Relaxed surfaces of Li11CuMo6O24 (P1)

Miller indices refer to the conventional cell with roughly a = 8.9 Å, b = 8.9 Å, c = 8.9 Å, alpha = 107.9°, beta = 107.9°, gamma = 107.9°. A slab's termination, or an adsorbate's site, needn't be the most stable one. Unless it was free, the lattice is the bulk crystal's, which may come from another functional.

A (01-1) slab (2 Cu, 22 Li, 12 Mo and 48 O atoms), relaxed in r2SCAN with the first 48 atoms held:
84
Lattice="8.8513 0 0 -3.4148 8.9165 0 0 0 31.1427" pbc="T T F"
O -0.108 4.36 11.716
O -1.138 7.107 11.711
O 1.141 1.289 11.896
O 4.251 7.61 12.091
O 5.551 4.553 12.237
O 6.593 1.809 12.252
Li 7.151 0.177 13.237
Mo 6.069 3.181 13.239
Li 4.95 6.182 13.178
Li -0.91 7.292 13.637
Mo 1.293 1.339 13.658
Li 0.212 4.365 13.677
O 2.631 0.283 14.14
O 4.698 2.643 14.243
O 1.578 3.025 14.155
O 0.605 6.19 14.169
O 7.369 3.673 14.325
O -0.216 0.745 14.354
O 3.465 5.768 14.403
O 2.326 8.472 14.43
O -2.548 6.663 14.47
Li 4.327 0.847 14.892
Cu 3.314 3.871 14.911
Mo 2.09 6.788 14.922
Mo 6.081 6.597 16.219
Li 8.295 0.654 16.259
Li 7.221 3.605 16.264
O 5.812 4.922 16.727
O 1.885 6.703 16.673
O 4.742 7.649 16.715
O 4.189 0.79 16.829
O 2.926 3.696 16.844
O 6.855 1.789 16.879
O 1.115 1.427 16.99
O 0.075 4.176 17.011
O -1.278 7.181 16.964
Li 2.495 0.096 17.468
Mo 1.391 3.102 17.509
Li 0.239 6.087 17.506
Mo 5.505 1.275 17.899
Li 4.423 4.285 17.936
Li 3.254 7.2 17.953
O 4.997 2.649 18.891
O 2.612 8.82 18.896
O 3.86 5.748 19.077
O 1.534 3.152 19.271
O 2.834 0.095 19.417
O 0.462 6.269 19.432
O 3.491 2.229 7.344
Mo 3.335 2.166 9.033
Li 2.193 5.116 9.328
Li 1.009 8.082 9.337
O 3.102 0.471 9.566
O 1.998 3.257 9.561
O -1.934 5.223 9.689
O 0.728 6.252 9.674
O 5.582 8.232 9.684
O 4.857 2.752 9.773
O 3.851 5.91 9.785
O 2.747 8.641 9.841
Li 5.22 4.566 10.222
Mo 4.11 7.587 10.323
Li 6.038 1.505 10.456
Mo -0.636 5.735 10.706
Li -1.728 8.739 10.698
Li 0.814 2.888 10.942
Li 2.105 1.648 20.249
Mo -0.085 7.63 20.432
Li 1.005 4.629 20.458
Li 5.67 2.953 20.643
Mo 4.027 5.725 20.841
Li 2.9 8.792 20.946
O 6.826 1.671 21.307
O 5.415 4.695 21.293
O -1.497 7.124 21.416
O 4.251 7.412 21.417
O 2.574 5.044 21.481
O 1.194 8.14 21.479
O -0.396 3.987 21.625
Cu -3.072 8.482 21.609
O 0.968 1.327 21.684
Li -1.728 5.304 21.878
Mo -0.546 2.273 22.13
O -0.79 2.199 23.803

A (01-1) slab (2 Cu, 22 Li, 12 Mo and 48 O atoms), relaxed in r2SCAN with the first 42 atoms held:
84
Lattice="8.8513 0 0 -3.4148 8.9165 0 0 0 29.1351" pbc="T T F"
Mo 3.361 2.138 11.612
Li 2.161 5.111 11.653
Li 1.087 8.062 11.658
O 3.093 0.463 12.121
O -0.834 2.244 12.066
O 2.022 3.19 12.108
O -1.945 5.247 12.223
O 5.643 8.153 12.238
O 0.721 6.246 12.273
O 4.854 2.722 12.358
O 3.832 5.884 12.384
O 2.792 8.633 12.405
Li 6.371 1.627 12.9
Li 5.212 4.553 12.862
Mo 4.108 7.559 12.903
Li 0.534 2.741 13.347
Mo -0.629 5.732 13.293
Li -1.711 8.742 13.329
O -0.108 4.36 14.29
O -1.138 7.107 14.285
O 1.141 1.289 14.47
O 4.251 7.61 14.665
O 6.593 1.809 14.825
O 5.551 4.553 14.81
Li 7.151 0.177 15.811
Mo 6.069 3.181 15.812
Li 4.95 6.182 15.751
Mo 1.293 1.339 16.232
Li -0.91 7.292 16.21
Li 0.212 4.365 16.251
O 2.631 0.283 16.714
O 1.578 3.025 16.729
O 0.605 6.19 16.742
O 4.698 2.643 16.817
O -0.216 0.745 16.928
O 7.369 3.673 16.899
O 3.465 5.768 16.977
O -2.548 6.663 17.044
O 2.326 8.472 17.004
Li 4.327 0.847 17.466
Cu 3.314 3.871 17.485
Mo 2.09 6.788 17.495
O 3.835 5.68 7.383
O 2.839 0.101 7.682
O 0.419 6.294 7.717
Li 2.295 1.562 8.635
Li 0.968 4.864 8.749
Mo -0.094 7.656 8.673
Mo 4.009 5.761 9.071
Li 5.274 2.866 9.266
O 6.751 1.721 9.564
O 5.379 4.699 9.551
O 4.281 7.473 9.59
Li 2.954 8.774 9.569
O -1.457 7.132 9.717
O 0.776 1.352 9.77
O -0.389 4.013 9.807
O 2.494 5.116 9.773
O 1.241 8.157 9.753
O 3.592 2.206 9.855
Mo -0.616 2.337 10.318
Li -1.836 5.347 10.276
Cu -2.89 8.374 10.268
Li 8.299 0.703 18.836
Li 7.241 3.585 18.848
Mo 6.065 6.597 18.787
O 5.793 4.939 19.327
O 1.882 6.701 19.258
O 4.724 7.641 19.289
O 4.166 0.779 19.379
O 6.855 1.792 19.363
O 2.921 3.793 19.435
O 1.107 1.442 19.487
O -1.294 7.201 19.531
Li 2.456 0.161 19.567
O 0.034 4.22 19.589
Li 0.189 6.061 19.842
Mo 1.373 3.124 20.073
Mo 5.527 1.274 20.432
Li 4.473 4.069 20.418
Li 3.209 7.394 20.422
O 5.04 2.629 21.414
O 2.626 8.824 21.395
O 1.5 3.136 21.767

A (10-1) slab (2 Cu, 22 Li, 12 Mo and 48 O atoms), relaxed in r2SCAN with the first 42 atoms held:
84
Lattice="8.8772 0 0 3.4319 8.9099 0 0 0 29.086" pbc="T T F"
Mo 5.53 2.124 11.593
Li 6.72 5.105 11.635
Li 7.811 8.05 11.669
O 5.798 0.451 12.102
O 0.865 2.235 12.062
O 6.866 3.182 12.087
O 10.848 5.225 12.194
O 8.172 6.232 12.236
O 3.239 8.152 12.199
O 4.034 2.703 12.336
O 5.037 5.874 12.36
O 6.089 8.608 12.388
Li 3.662 4.535 12.841
Li 2.513 1.612 12.889
Mo 4.755 7.549 12.87
Li 8.352 2.728 13.325
Mo 9.525 5.718 13.253
Li 10.625 8.725 13.304
O 10.035 7.091 14.249
O 8.993 4.345 14.255
O 7.713 1.299 14.454
O 4.607 7.593 14.631
O 2.308 1.773 14.819
O 3.353 4.521 14.798
Li 3.986 6.138 15.741
Li 1.699 0.159 15.791
Mo 2.848 3.145 15.799
Mo 7.567 1.325 16.217
Li 9.842 7.251 16.172
Cu 8.648 4.296 16.298
O 6.252 0.237 16.685
O 8.301 6.191 16.705
O 4.204 2.626 16.809
O 7.239 2.999 16.756
O 9.089 0.746 16.898
O 1.541 3.641 16.894
O 5.458 5.701 16.986
O 2.602 6.625 17.009
O 6.529 8.433 16.987
Li 4.543 0.814 17.425
Li 5.586 3.791 17.474
Mo 6.8 6.756 17.48
O 5.014 5.703 7.363
O 6.039 0.084 7.701
O 8.435 6.282 7.725
Li 6.661 1.51 8.658
Li 7.878 4.851 8.746
Mo 8.952 7.642 8.684
Mo 4.826 5.758 9.05
Li 3.665 2.847 9.188
O 2.165 1.791 9.538
O 3.475 4.668 9.505
O 4.467 7.45 9.599
Cu 5.787 8.814 9.634
O 10.285 7.12 9.747
O 8.17 1.276 9.792
O 5.328 2.197 9.832
O 9.221 3.981 9.801
O 6.347 5.138 9.76
O 7.608 8.17 9.76
Li 10.698 5.318 10.236
Mo 9.512 2.316 10.315
Li 11.721 8.221 10.287
Li 0.565 0.679 18.811
Li 1.648 3.552 18.849
Mo 2.836 6.56 18.753
O 7.035 6.671 19.237
O 4.712 0.733 19.337
O 2.022 1.753 19.336
O 5.972 3.764 19.347
O 3.104 4.902 19.297
O 4.175 7.606 19.258
Li 6.43 0.129 19.526
O 7.775 1.415 19.453
O 8.86 4.187 19.539
O 10.217 7.162 19.492
Li 8.729 6.027 19.814
Mo 7.5 3.107 20.008
Mo 3.359 1.237 20.395
Li 4.445 4.027 20.368
Li 5.692 7.355 20.398
O 3.857 2.594 21.367
O 6.28 8.785 21.369
O 7.346 3.141 21.7

A (1-10) slab (2 Cu, 22 Li, 12 Mo and 48 O atoms), relaxed in r2SCAN with the first 42 atoms held:
84
Lattice="8.8788 0 0 -3.4321 8.9098 0 0 0 29.0717" pbc="T T F"
Mo 3.386 2.148 11.585
Li 2.182 5.127 11.639
Li 1.088 8.065 11.658
O 8.005 2.24 12.047
O 3.117 0.475 12.101
O 2.05 3.211 12.091
O -1.927 5.242 12.223
O 5.657 8.175 12.177
O 4.883 2.732 12.326
O 0.748 6.25 12.277
O 3.868 5.894 12.357
O 2.809 8.629 12.377
Li 5.247 4.559 12.845
Li 6.368 1.625 12.897
Mo 4.145 7.573 12.858
Mo -0.616 5.754 13.288
Li -1.727 8.756 13.272
Cu 0.482 2.789 13.38
O -1.137 7.148 14.247
O -0.106 4.403 14.344
O 1.215 1.311 14.453
O 4.298 7.63 14.618
O 6.599 1.819 14.822
O 5.568 4.561 14.807
Li 4.929 6.184 15.742
Li 7.204 0.194 15.785
Mo 6.087 3.195 15.811
Mo 1.338 1.372 16.23
Li -0.916 7.314 16.176
Li 0.222 4.374 16.285
O 2.664 0.309 16.722
O 1.618 3.051 16.736
O 0.598 6.216 16.704
O 4.734 2.687 16.829
O -0.186 0.779 16.893
O 7.4 3.682 16.885
O 3.438 5.743 16.969
O -2.559 6.681 16.995
O 2.359 8.478 16.969
Li 4.381 0.874 17.447
Li 3.297 3.828 17.435
Mo 2.092 6.795 17.452
O 3.885 5.73 7.396
O 2.824 0.08 7.708
O 0.404 6.273 7.726
Li 2.244 1.52 8.67
Li 1.003 4.857 8.743
Mo -0.095 7.635 8.69
Mo 4.053 5.78 9.086
Li 5.278 2.863 9.235
O 6.759 1.717 9.537
Li 2.975 8.751 9.527
O 5.411 4.699 9.553
O 4.331 7.476 9.628
O 1.26 8.146 9.743
O 0.723 1.283 9.8
O 3.587 2.211 9.823
O -0.363 3.987 9.782
O 2.528 5.135 9.765
O -1.43 7.127 9.757
Mo -0.63 2.319 10.292
Li -1.811 5.332 10.265
Li -2.882 8.217 10.259
Mo 6.113 6.609 18.742
Li 8.329 0.771 18.803
Li 7.267 3.612 18.848
O 1.881 6.738 19.221
O 4.771 7.674 19.24
O 2.93 3.826 19.304
O 5.833 4.955 19.286
O 4.183 0.862 19.368
O 1.126 1.476 19.418
O 6.882 1.832 19.446
Li 2.474 0.195 19.493
O 0.053 4.256 19.527
O -1.27 7.219 19.477
Li 0.209 6.088 19.865
Mo 1.412 3.167 19.978
Cu 3.24 7.766 20.331
Li 4.401 4.224 20.369
Mo 5.489 1.385 20.468
O 4.979 2.777 21.373
O 5.885 0.023 21.551
O 1.581 3.193 21.668

A (010) slab (2 Cu, 22 Li, 12 Mo and 48 O atoms), relaxed in r2SCAN with the first 42 atoms held:
84
Lattice="8.8513 0 0 2.7195 8.4521 0 0 0 30.1004" pbc="T T F"
Li 8.627 2.357 11.526
Li 8.364 5.671 11.667
O 9.718 7.022 11.94
Mo 5.505 7.472 12.072
O 4.02 6.517 12.183
O 5.437 0.997 12.287
O 3.307 3.468 12.443
O 8.966 4.012 12.555
O 6.88 6.494 12.665
O 8.268 0.962 12.816
Mo 6.776 0.021 12.919
O 2.581 0.462 13.068
Li 3.949 1.813 13.322
Li 3.627 5.136 13.474
Li 0.935 0.845 14.031
Mo 9.483 4.139 14.249
O 1.932 5.322 14.404
Cu 6.729 5.924 14.544
O 9.227 8.021 14.61
O 1.157 2.577 14.893
O 4.993 4.836 14.865
O 4.556 2.001 15.148
O 8.113 4.708 15.236
O 3.49 7.869 15.393
Li 10.636 6.933 15.485
O 6.341 7.474 15.713
Li 5.119 0.259 15.789
Mo 4.707 3.524 16.034
Mo 4.806 7.725 16.569
Li 1.715 2.553 16.8
O 3.198 3.801 16.906
Li 7.742 4.313 17.103
O 6.046 3.376 17.186
O 10.27 6.498 17.352
O 2.229 0.797 17.455
O 5.692 0.208 17.682
O 4.53 6.401 17.718
O 9.156 3.239 17.957
Li 2.859 5.372 17.989
O 7.604 5.928 18.174
Mo 8.92 7.092 18.327
Li 5.919 1.942 18.54
O 7.991 1.035 7.254
O 9.953 6.796 7.671
O 6.206 3.853 7.9
Li 5.21 2.273 8.209
O 9.066 3.783 8.205
Li 10.323 5.125 8.342
Mo 10.15 8.366 8.41
O 5.776 0.474 9.002
Mo 7.542 4.007 9.016
Li 7.305 7.45 9.419
Li 1.465 0.564 9.71
O 11.376 8.188 9.721
O 4.153 2.691 9.791
O 7.616 5.616 9.824
O 2.351 4.926 10.08
O 7.294 2.733 10.253
O 5.715 7.979 10.381
Li 5.676 1.726 10.533
O 1.481 2.213 10.599
Mo 2.819 3.35 10.74
Li 2.496 6.677 10.93
Li 5.902 6.161 19.155
Li 2.936 0.928 19.301
O 4.27 2.342 19.557
Mo 8.931 2.737 19.643
O 7.442 1.77 19.762
O 2.714 4.805 19.804
O 9.5 7.169 20.007
O 1.442 1.802 20.19
O 6.327 7.773 20.182
O 5.52 4.717 20.445
Mo 4.006 3.805 20.508
O 8.737 4.154 20.709
Li 10.056 5.498 20.769
Li 6.942 0.38 20.92
Li 7.107 4.698 21.504
Mo 6.822 7.848 21.91
O 5.527 0.41 22.065
O 3.536 3.531 22.203
O 7.199 6.238 22.473
Cu 2.983 1.864 22.608
O 2.763 0.088 22.894
